Relaxed structures from a DFT study of interstitial Zn at the Frank partial of interstitial type in Si (Fd-3m)

They can include metastable forms and reference structures, such as a clean host or a free molecule. Learned potentials proposed many of the starting structures, and made any amorphous part.

The defect in the dipole's cell (Si624Zn, charge -2), relaxed in r2SCAN:
625
Lattice="20.0514 -20.3168 -0.0005 20.2121 20.3168 -0.0013 0 0 15.3992" pbc="T T T"
Si 25.346 -12.405 0.021
Si 18.633 -9.756 0.017
Si 20.885 -9.012 0.04
Si 14.13 -6.752 0.038
Si 23.324 5.922 0.04
Si 18.811 9.019 0.035
Si 21.06 9.771 0.006
Si 14.348 12.386 0.027
Si 25.363 -10.065 0.059
Si 27.65 -9.541 0.106
Si 27.65 -7.163 0.123
Si 20.918 -6.659 0.08
Si 29.927 -6.625 0.128
Si 23.2 -5.971 0.103
Si 16.363 -5.888 0.065
Si 29.96 -4.247 0.142
Si 23.251 -3.589 0.144
Si 16.385 -3.51 0.117
Si 11.808 -2.798 0.117
Si 18.66 -2.736 0.128
Si 21.036 2.751 0.113
Si 23.307 3.538 0.09
Si 16.457 3.603 0.135
Si 16.503 5.978 0.097
Si 9.776 6.552 0.134
Si 18.781 6.668 0.069
Si 12.044 7.128 0.12
Si 12.045 9.506 0.107
Si 14.329 10.043 0.061
Si 25.538 -2.862 0.17
Si 18.715 -0.365 0.193
Si 25.483 -0.419 0.24
Si 20.987 0.377 0.192
Si 14.171 2.893 0.167
Si 9.756 4.158 0.177
Si 14.182 0.478 0.281
Si 11.923 -0.29 0.425
Si 27.636 0.587 0.355
Si 8.303 -1.337 1.474
Si 6.016 -1.137 1.599
Si 31.237 1.302 1.592
Si 33.746 -1.125 1.666
Si 5.949 1.124 1.655
Si 33.568 1.135 1.671
Si 3.838 1.952 1.743
Si 22.09 18.349 1.736
Si 19.728 -19.148 1.762
Si 17.537 -15.995 1.84
Si 6.406 -4.767 1.837
Si 8.523 -3.632 1.839
Si 35.856 -1.947 1.751
Si 37.789 1.978 1.752
Si 31.16 3.655 1.81
Si 33.281 4.792 1.819
Si 22.141 16.007 1.834
Si 19.943 19.158 1.759
Si 24.108 -16.065 1.871
Si 19.735 -15.207 1.857
Si 26.434 -13.259 1.946
Si 13.052 -13.192 1.854
Si 19.732 -12.876 1.898
Si 15.237 -12.221 1.882
Si 21.97 -12.154 1.92
Si 15.251 -9.86 1.92
Si 10.8 -9.544 1.879
Si 17.483 -9.015 1.944
Si 10.869 -7.176 1.878
Si 33.336 -4.756 1.918
Si 35.627 -4.25 1.881
Si 26.659 3.809 1.888
Si 6.354 4.734 1.9
Si 26.67 6.178 1.885
Si 28.823 7.26 1.855
Si 22.209 9.035 1.934
Si 28.89 9.62 1.867
Si 24.435 9.898 1.907
Si 17.718 12.15 1.922
Si 24.45 12.254 1.879
Si 19.953 12.882 1.895
Si 26.638 13.224 1.858
Si 19.946 15.214 1.857
Si 28.739 -10.455 2.035
Si 21.993 -9.821 1.962
Si 24.272 -9.204 1.986
Si 24.295 -6.844 2.023
Si 17.51 -6.651 1.986
Si 12.978 -6.006 1.967
Si 19.773 -5.885 2.007
Si 12.978 -3.578 2.032
Si 19.812 -3.519 2.048
Si 15.233 -2.725 2.049
Si 24.476 2.776 2.021
Si 19.888 3.53 2.037
Si 19.924 5.894 1.997
Si 13.113 6.199 2.049
Si 22.183 6.672 1.97
Si 15.393 6.821 2.019
Si 8.69 7.485 2.043
Si 15.419 9.183 1.987
Si 17.695 9.814 1.958
Si 10.959 10.415 2.036
Si 13.262 13.236 1.954
Si 31.013 -7.53 2.053
Si 26.578 -6.235 2.052
Si 26.607 -3.833 2.083
Si 28.938 -3.409 2.131
Si 22.099 -2.794 2.07
Si 22.136 -0.411 2.128
Si 17.575 0.425 2.123
Si 17.602 2.8 2.062
Si 10.792 3.153 2.137
Si 13.073 3.795 2.082
Si 15.312 -0.334 2.178
Si 24.405 0.36 2.173
Si 10.881 0.719 2.426
Zn 28.389 1.042 2.599
Si 29.05 -1.284 3.056
Si 8.828 -0.066 3.336
Si 5.04 -1.928 3.546
Si 30.945 -0.035 3.531
Si 32.65 -1.645 3.623
Si 7.15 1.594 3.575
Si 34.61 1.933 3.586
Si 20.746 -18.346 3.689
Si 2.885 -1.16 3.65
Si 36.841 -1.145 3.683
Si 2.835 1.153 3.667
Si 36.774 1.17 3.663
Si 27.941 3.122 3.726
Si 34.474 4.231 3.745
Si 29.996 4.313 3.735
Si 18.929 18.355 3.688
Si 20.815 -16.003 3.778
Si 23.034 -15.269 3.799
Si 16.434 -15.23 3.768
Si 23.064 -12.956 3.843
Si 16.398 -12.906 3.806
Si 18.615 -12.108 3.826
Si 11.952 -10.189 3.808
Si 14.105 -9.135 3.849
Si 9.72 -6.53 3.797
Si 5.199 -4.218 3.753
Si 9.748 -4.146 3.787
Si 32.255 -3.915 3.849
Si 7.44 3.878 3.821
Si 30.005 6.658 3.776
Si 32.123 7.777 3.784
Si 25.591 9.192 3.84
Si 27.749 10.255 3.805
Si 21.067 12.112 3.823
Si 27.809 12.616 3.789
Si 23.281 12.923 3.801
Si 16.624 12.953 3.845
Si 23.239 15.244 3.765
Si 16.65 15.268 3.807
Si 18.866 16.011 3.779
Si 25.346 -12.404 3.872
Si 25.364 -10.063 3.912
Si 18.622 -9.768 3.867
Si 20.871 -9.033 3.89
Si 14.132 -6.747 3.889
Si 20.896 -6.687 3.93
Si 16.365 -5.887 3.915
Si 23.315 3.531 3.941
Si 23.334 5.913 3.897
Si 16.502 5.978 3.947
Si 18.781 6.668 3.92
Si 25.557 6.806 3.864
Si 18.81 9.019 3.885
Si 21.059 9.77 3.858
Si 14.328 10.044 3.912
Si 14.346 12.386 3.882
Si 27.652 -9.54 3.958
Si 27.659 -7.161 3.979
Si 29.944 -6.643 4.021
Si 23.172 -6.023 3.953
Si 23.205 -3.662 3.989
Si 16.386 -3.509 3.967
Si 25.481 -2.99 4.028
Si 11.809 -2.799 3.968
Si 18.662 -2.736 3.978
Si 18.715 -0.366 4.04
Si 20.988 0.376 4.039
Si 21.042 2.748 3.964
Si 14.171 2.895 4.016
Si 16.457 3.604 3.985
Si 9.754 4.159 4.027
Si 9.775 6.553 3.984
Si 12.043 7.128 3.971
Si 12.045 9.505 3.96
Si 29.952 -4.269 4.092
Si 25.425 -0.611 4.136
Si 14.181 0.478 4.13
Si 11.922 -0.291 4.275
Si 27.709 -0.262 4.536
Si 8.302 -1.336 5.323
Si 6.015 -1.136 5.448
Si 31.396 1.347 5.421
Si 5.948 1.125 5.505
Si 33.681 1.14 5.518
Si 19.728 -19.146 5.609
Si 35.88 -1.958 5.626
Si 33.779 -1.124 5.57
Si 3.836 1.953 5.593
Si 37.789 1.979 5.596
Si 22.088 18.352 5.584
Si 19.94 19.159 5.609
Si 24.107 -16.065 5.721
Si 17.535 -15.994 5.689
Si 19.734 -15.207 5.706
Si 13.05 -13.195 5.713
Si 19.732 -12.876 5.748
Si 15.236 -12.223 5.737
Si 10.798 -9.554 5.735
Si 10.87 -7.183 5.733
Si 6.406 -4.766 5.687
Si 35.633 -4.257 5.735
Si 8.522 -3.631 5.689
Si 31.148 3.666 5.656
Si 6.354 4.734 5.75
Si 33.274 4.79 5.68
Si 28.825 7.223 5.719
Si 28.893 9.594 5.731
Si 24.451 12.252 5.729
Si 19.951 12.883 5.744
Si 26.637 13.224 5.709
Si 19.945 15.215 5.707
Si 22.139 16.011 5.682
Si 26.434 -13.26 5.797
Si 21.97 -12.154 5.771
Si 15.249 -9.862 5.774
Si 21.994 -9.82 5.813
Si 24.273 -9.202 5.84
Si 17.481 -9.017 5.796
Si 17.507 -6.654 5.838
Si 12.977 -6.008 5.819
Si 33.339 -4.757 5.776
Si 24.494 2.719 5.846
Si 26.764 3.561 5.772
Si 19.925 5.892 5.846
Si 26.73 6.014 5.769
Si 22.186 6.667 5.819
Si 22.21 9.031 5.784
Si 15.418 9.183 5.838
Si 17.693 9.816 5.807
Si 24.436 9.896 5.76
Si 17.716 12.151 5.772
Si 13.264 13.235 5.814
Si 28.739 -10.456 5.888
Si 31.02 -7.549 5.93
Si 24.299 -6.843 5.877
Si 26.585 -6.235 5.91
Si 19.769 -5.89 5.859
Si 12.978 -3.58 5.883
Si 19.807 -3.526 5.9
Si 22.094 -2.807 5.918
Si 15.233 -2.726 5.899
Si 17.602 2.799 5.911
Si 19.889 3.528 5.885
Si 13.072 3.796 5.932
Si 13.111 6.199 5.899
Si 15.392 6.821 5.869
Si 8.688 7.484 5.895
Si 10.963 10.403 5.899
Si 26.616 -3.835 5.954
Si 22.118 -0.427 5.973
Si 15.312 -0.334 6.026
Si 24.382 0.323 6.027
Si 17.575 0.424 5.971
Si 10.791 3.153 5.986
Si 28.912 -3.256 6.065
Si 10.879 0.719 6.275
Si 28.862 -0.88 6.506
Si 8.826 -0.064 7.186
Si 30.884 0.065 7.276
Si 5.038 -1.926 7.395
Si 7.146 1.595 7.426
Si 20.744 -18.345 7.539
Si 32.551 -1.609 7.47
Si 2.882 -1.158 7.5
Si 36.862 -1.143 7.548
Si 2.833 1.154 7.517
Si 36.806 1.171 7.525
Si 34.654 1.945 7.451
Si 18.944 18.353 7.547
Si 20.814 -16.002 7.628
Si 23.034 -15.269 7.649
Si 16.441 -15.222 7.619
Si 9.719 -6.531 7.647
Si 5.198 -4.215 7.601
Si 9.748 -4.147 7.636
Si 29.944 4.169 7.619
Si 34.481 4.24 7.6
Si 29.973 6.559 7.635
Si 32.093 7.737 7.639
Si 27.809 12.612 7.637
Si 23.277 12.929 7.645
Si 23.238 15.249 7.611
Si 18.868 16.009 7.631
Si 23.064 -12.956 7.693
Si 16.405 -12.899 7.658
Si 25.346 -12.404 7.723
Si 18.622 -12.099 7.677
Si 11.943 -10.217 7.661
Si 18.631 -9.758 7.718
Si 14.095 -9.146 7.701
Si 20.883 -9.016 7.74
Si 14.129 -6.755 7.74
Si 32.246 -3.897 7.695
Si 7.439 3.878 7.671
Si 23.342 5.897 7.738
Si 25.573 6.77 7.694
Si 18.809 9.019 7.732
Si 25.598 9.168 7.676
Si 21.057 9.771 7.704
Si 27.746 10.251 7.654
Si 21.066 12.113 7.67
Si 14.349 12.385 7.737
Si 16.626 12.95 7.699
Si 16.652 15.265 7.661
Si 25.365 -10.064 7.764
Si 27.652 -9.541 7.811
Si 27.656 -7.163 7.834
Si 20.914 -6.666 7.78
Si 23.195 -5.984 7.803
Si 16.361 -5.89 7.766
Si 23.238 -3.608 7.844
Si 16.383 -3.512 7.817
Si 11.808 -2.8 7.818
Si 18.658 -2.739 7.828
Si 21.049 2.742 7.805
Si 27.898 2.8 7.758
Si 23.334 3.513 7.774
Si 16.454 3.603 7.832
Si 16.501 5.978 7.795
Si 9.775 6.552 7.835
Si 18.779 6.668 7.766
Si 12.044 7.125 7.826
Si 12.046 9.5 7.819
Si 14.329 10.043 7.765
Si 29.932 -6.62 7.871
Si 29.944 -4.241 7.941
Si 25.525 -2.906 7.879
Si 18.71 -0.368 7.889
Si 20.982 0.37 7.887
Si 14.169 2.893 7.864
Si 9.754 4.158 7.877
Si 25.519 -0.485 7.988
Si 14.179 0.477 7.977
Si 11.921 -0.291 8.123
Si 27.778 0.284 8.218
Si 8.303 -1.335 9.172
Si 31.383 1.346 9.249
Si 6.016 -1.135 9.297
Si 33.669 1.142 9.348
Si 33.744 -1.121 9.396
Si 5.943 1.125 9.356
Si 3.83 1.952 9.446
Si 22.093 18.353 9.439
Si 19.738 -19.145 9.467
Si 17.54 -15.99 9.54
Si 6.405 -4.765 9.534
Si 8.522 -3.63 9.537
Si 35.852 -1.953 9.466
Si 37.804 1.983 9.459
Si 31.163 3.655 9.529
Si 33.28 4.791 9.535
Si 22.14 16.013 9.531
Si 19.947 19.16 9.467
Si 24.108 -16.065 9.571
Si 19.738 -15.203 9.557
Si 26.435 -13.259 9.648
Si 13.05 -13.196 9.562
Si 19.736 -12.871 9.599
Si 15.236 -12.221 9.585
Si 21.974 -12.149 9.621
Si 15.251 -9.861 9.622
Si 10.795 -9.557 9.582
Si 17.483 -9.015 9.646
Si 10.871 -7.186 9.58
Si 33.334 -4.744 9.62
Si 35.63 -4.254 9.584
Si 6.354 4.734 9.6
Si 26.714 6.034 9.63
Si 28.819 7.215 9.566
Si 22.209 9.029 9.626
Si 28.895 9.587 9.574
Si 24.433 9.898 9.588
Si 17.719 12.149 9.623
Si 24.449 12.255 9.566
Si 19.952 12.882 9.594
Si 26.636 13.226 9.554
Si 19.947 15.214 9.557
Si 28.74 -10.454 9.739
Si 21.999 -9.813 9.663
Si 24.277 -9.191 9.689
Si 24.304 -6.828 9.726
Si 17.51 -6.652 9.687
Si 12.976 -6.009 9.668
Si 19.773 -5.885 9.708
Si 12.978 -3.58 9.732
Si 19.809 -3.522 9.749
Si 15.232 -2.726 9.748
Si 24.464 2.736 9.721
Si 19.887 3.528 9.725
Si 26.716 3.597 9.67
Si 19.922 5.892 9.689
Si 13.113 6.193 9.749
Si 22.184 6.665 9.656
Si 15.392 6.819 9.719
Si 8.69 7.485 9.745
Si 15.419 9.181 9.689
Si 17.694 9.813 9.657
Si 13.259 13.246 9.661
Si 31.011 -7.527 9.777
Si 26.587 -6.213 9.756
Si 26.622 -3.805 9.798
Si 22.095 -2.796 9.769
Si 22.118 -0.419 9.821
Si 17.568 0.424 9.817
Si 17.601 2.799 9.755
Si 10.792 3.152 9.836
Si 13.073 3.792 9.782
Si 10.961 10.417 9.75
Si 28.9 -3.166 9.876
Si 15.307 -0.335 9.874
Si 24.381 0.342 9.872
Si 10.881 0.718 10.125
Si 28.807 -0.725 10.21
Si 8.827 -0.065 11.034
Si 30.855 0.071 11.109
Si 5.043 -1.926 11.246
Si 32.536 -1.592 11.311
Si 7.148 1.594 11.274
Si 34.633 1.94 11.295
Si 20.742 -18.344 11.4
Si 5.198 -4.215 11.449
Si 2.889 -1.159 11.353
Si 36.842 -1.144 11.389
Si 2.831 1.154 11.375
Si 36.79 1.171 11.372
Si 18.929 18.353 11.394
Si 20.818 -16.001 11.477
Si 23.037 -15.266 11.499
Si 16.443 -15.223 11.469
Si 23.067 -12.952 11.543
Si 16.405 -12.899 11.507
Si 18.622 -12.098 11.526
Si 11.942 -10.217 11.507
Si 14.095 -9.146 11.548
Si 7.598 -7.701 11.483
Si 9.719 -6.528 11.492
Si 9.749 -4.145 11.484
Si 32.246 -3.88 11.542
Si 7.44 3.877 11.521
Si 29.936 4.177 11.471
Si 34.485 4.236 11.452
Si 29.97 6.564 11.484
Si 25.54 6.823 11.525
Si 32.092 7.737 11.487
Si 25.584 9.204 11.512
Si 27.746 10.257 11.494
Si 21.067 12.111 11.518
Si 23.277 12.929 11.487
Si 16.626 12.951 11.547
Si 23.238 15.248 11.457
Si 16.655 15.265 11.507
Si 18.869 16.009 11.479
Si 25.349 -12.398 11.573
Si 25.368 -10.055 11.612
Si 18.632 -9.756 11.567
Si 20.884 -9.013 11.59
Si 14.13 -6.754 11.588
Si 20.915 -6.662 11.63
Si 16.362 -5.89 11.615
Si 27.87 2.839 11.622
Si 23.295 3.534 11.629
Si 23.324 5.914 11.586
Si 16.502 5.976 11.644
Si 18.78 6.666 11.615
Si 18.81 9.017 11.582
Si 21.058 9.769 11.55
Si 14.329 10.044 11.612
Si 14.348 12.388 11.581
Si 27.655 -9.53 11.658
Si 27.655 -7.147 11.679
Si 29.92 -6.564 11.706
Si 23.196 -5.977 11.653
Si 23.239 -3.601 11.693
Si 16.384 -3.512 11.666
Si 25.524 -2.89 11.727
Si 11.809 -2.798 11.666
Si 18.658 -2.737 11.677
Si 18.702 -0.367 11.734
Si 20.967 0.377 11.727
Si 21.027 2.749 11.656
Si 14.172 2.892 11.715
Si 16.458 3.602 11.681
Si 9.755 4.157 11.727
Si 9.776 6.551 11.684
Si 12.045 7.122 11.672
Si 12.048 9.496 11.66
Si 29.931 -4.157 11.771
Si 25.506 -0.466 11.834
Si 14.181 0.476 11.83
Si 11.923 -0.291 11.974
Si 27.759 0.314 12.036
Si 8.305 -1.335 13.022
Si 6.018 -1.136 13.149
Si 31.36 1.343 13.102
Si 33.726 -1.119 13.244
Si 5.95 1.124 13.206
Si 33.649 1.144 13.199
Si 19.717 -19.147 13.321
Si 35.838 -1.95 13.312
Si 3.839 1.952 13.295
Si 37.775 1.979 13.316
Si 22.093 18.349 13.285
Si 19.946 19.159 13.309
Si 24.108 -16.065 13.421
Si 17.542 -15.992 13.388
Si 19.74 -15.204 13.406
Si 13.052 -13.195 13.408
Si 19.736 -12.872 13.447
Si 15.237 -12.221 13.434
Si 10.797 -9.55 13.428
Si 10.87 -7.18 13.427
Si 6.405 -4.763 13.382
Si 35.634 -4.253 13.428
Si 8.523 -3.629 13.385
Si 31.161 3.657 13.375
Si 6.354 4.733 13.449
Si 33.279 4.792 13.382
Si 26.682 6.121 13.447
Si 28.819 7.236 13.409
Si 28.893 9.603 13.419
Si 24.423 9.918 13.432
Si 24.445 12.268 13.413
Si 19.954 12.88 13.443
Si 26.636 13.229 13.4
Si 19.947 15.213 13.407
Si 22.142 16.007 13.383
Si 26.435 -13.26 13.495
Si 21.973 -12.148 13.47
Si 15.252 -9.86 13.47
Si 21.999 -9.813 13.511
Si 24.277 -9.19 13.538
Si 17.483 -9.014 13.494
Si 17.51 -6.651 13.536
Si 12.977 -6.007 13.515
Si 33.341 -4.745 13.46
Si 26.654 3.723 13.453
Si 19.919 5.894 13.542
Si 22.177 6.672 13.511
Si 22.205 9.036 13.478
Si 15.421 9.181 13.536
Si 17.696 9.813 13.507
Si 17.72 12.149 13.472
Si 13.26 13.245 13.505
Si 28.739 -10.455 13.584
Si 31.012 -7.532 13.592
Si 24.303 -6.826 13.576
Si 26.584 -6.21 13.606
Si 19.774 -5.883 13.557
Si 26.616 -3.8 13.645
Si 12.978 -3.579 13.581
Si 19.811 -3.519 13.599
Si 22.097 -2.788 13.619
Si 15.233 -2.725 13.598
Si 17.6 2.799 13.61
Si 24.442 2.764 13.556
Si 19.884 3.53 13.583
Si 13.074 3.793 13.632
Si 13.114 6.195 13.599
Si 15.394 6.819 13.568
Si 8.69 7.485 13.593
Si 10.96 10.413 13.582
Si 28.881 -3.129 13.733
Si 22.098 -0.41 13.659
Si 15.312 -0.334 13.727
Si 17.575 0.425 13.672
Si 24.344 0.364 13.7
Si 10.793 3.152 13.686
Si 10.882 0.718 13.975
Si 28.767 -0.658 14.082
Si 8.83 -0.066 14.886
Si 30.831 0.06 14.971
Si 5.041 -1.929 15.096
Si 7.152 1.594 15.125
Si 20.747 -18.346 15.241
Si 32.516 -1.601 15.157
Si 2.885 -1.161 15.201
Si 36.85 -1.144 15.227
Si 2.835 1.152 15.218
Si 36.752 1.17 15.233
Si 34.582 1.934 15.167
Si 18.935 18.353 15.236
Si 20.815 -16.003 15.328
Si 23.034 -15.269 15.349
Si 16.447 -15.225 15.316
Si 7.594 -7.691 15.331
Si 9.719 -6.525 15.341
Si 5.2 -4.218 15.301
Si 9.747 -4.142 15.334
Si 29.932 4.203 15.304
Si 34.489 4.236 15.296
Si 29.974 6.585 15.328
Si 32.097 7.748 15.331
Si 27.744 10.27 15.34
Si 23.282 12.922 15.347
Si 23.24 15.244 15.313
Si 18.867 16.009 15.328
Si 23.064 -12.956 15.392
Si 16.406 -12.9 15.355
Si 18.622 -12.098 15.375
Si 11.943 -10.208 15.355
Si 14.098 -9.142 15.397
Si 32.262 -3.895 15.386
Si 27.791 3.003 15.361
Si 7.441 3.878 15.37
Si 25.525 6.867 15.364
Si 25.574 9.234 15.357
Si 21.068 12.112 15.371
Si 16.626 12.952 15.395
Si 16.65 15.267 15.358
